Relaxed crystal structures

BaAg3Sb2 (P-3m1), relaxed in r2SCAN:
{"group": "P-3m1", "cell": {"a": 4.7, "c": 8.191}, "sites": [["Ba", "1a", 0, 0, 0], ["Ag", "1b", 0, 0, 0.5], ["Ag", "2d", "1/3", "2/3", 0.6333], ["Sb", "2d", "1/3", "2/3", 0.2683]]}

BaAg3Sb2 (C2/m), relaxed in r2SCAN:
{"group": "C2/m", "cell": {"a": 7.95, "b": 4.853, "c": 8.155, "beta": 94.36}, "sites": [["Ba", "2a", 0, 0, 0], ["Ag", "2c", 0, 0, 0.5], ["Ag", "4i", 0.344, 0, 0.3652], ["Sb", "4i", 0.6796, 0, 0.2684]]}

BaAg3Sb2 (P6/mmm), relaxed in r2SCAN:
{"group": "P6/mmm", "cell": {"a": 6.435, "c": 4.391}, "sites": [["Ba", "1a", 0, 0, 0], ["Ag", "3g", 0.5, 0, 0.5], ["Sb", "2c", "1/3", "2/3", 0]]}

Ag2TlSb (P-6m2), relaxed in r2SCAN:
{"group": "P-6m2", "cell": {"a": 4.436, "c": 5.679}, "sites": [["Ag", "2g", 0, 0, 0.2452], ["Sb", "1c", "1/3", "2/3", 0], ["Tl", "1f", "2/3", "1/3", 0.5]]}

LuPt2CdSb2 (P-4m2), relaxed in r2SCAN:
{"group": "P-4m2", "cell": {"a": 4.564, "c": 6.5}, "sites": [["Lu", "1a", 0, 0, 0], ["Cd", "1c", 0.5, 0.5, 0.5], ["Pt", "2g", 0, 0.5, 0.2445], ["Sb", "1b", 0.5, 0.5, 0], ["Sb", "1d", 0, 0, 0.5]]}

LuPd2CdSb2 (P-4m2), relaxed in r2SCAN:
{"group": "P-4m2", "cell": {"a": 4.56, "c": 6.475}, "sites": [["Lu", "1a", 0, 0, 0], ["Cd", "1c", 0.5, 0.5, 0.5], ["Pd", "2g", 0, 0.5, 0.2477], ["Sb", "1b", 0.5, 0.5, 0], ["Sb", "1d", 0, 0, 0.5]]}

LuPd2CdSb2 (R3m), relaxed in r2SCAN:
{"group": "R3m", "cell": {"a": 4.576, "c": 22.293}, "sites": [["Lu", "3a", 0, 0, 0], ["Cd", "3a", 0, 0, 0.5002], ["Pd", "3a", 0, 0, 0.1252], ["Pd", "3a", 0, 0, 0.6252], ["Sb", "3a", 0, 0, 0.2515], ["Sb", "3a", 0, 0, 0.751]]}

LuPd2CdSb2 (P-4m2), relaxed in PBEsol:
{"group": "P-4m2", "cell": {"a": 4.522, "c": 6.432}, "sites": [["Lu", "1a", 0, 0, 0], ["Cd", "1c", 0.5, 0.5, 0.5], ["Pd", "2g", 0, 0.5, 0.2476], ["Sb", "1b", 0.5, 0.5, 0], ["Sb", "1d", 0, 0, 0.5]]}
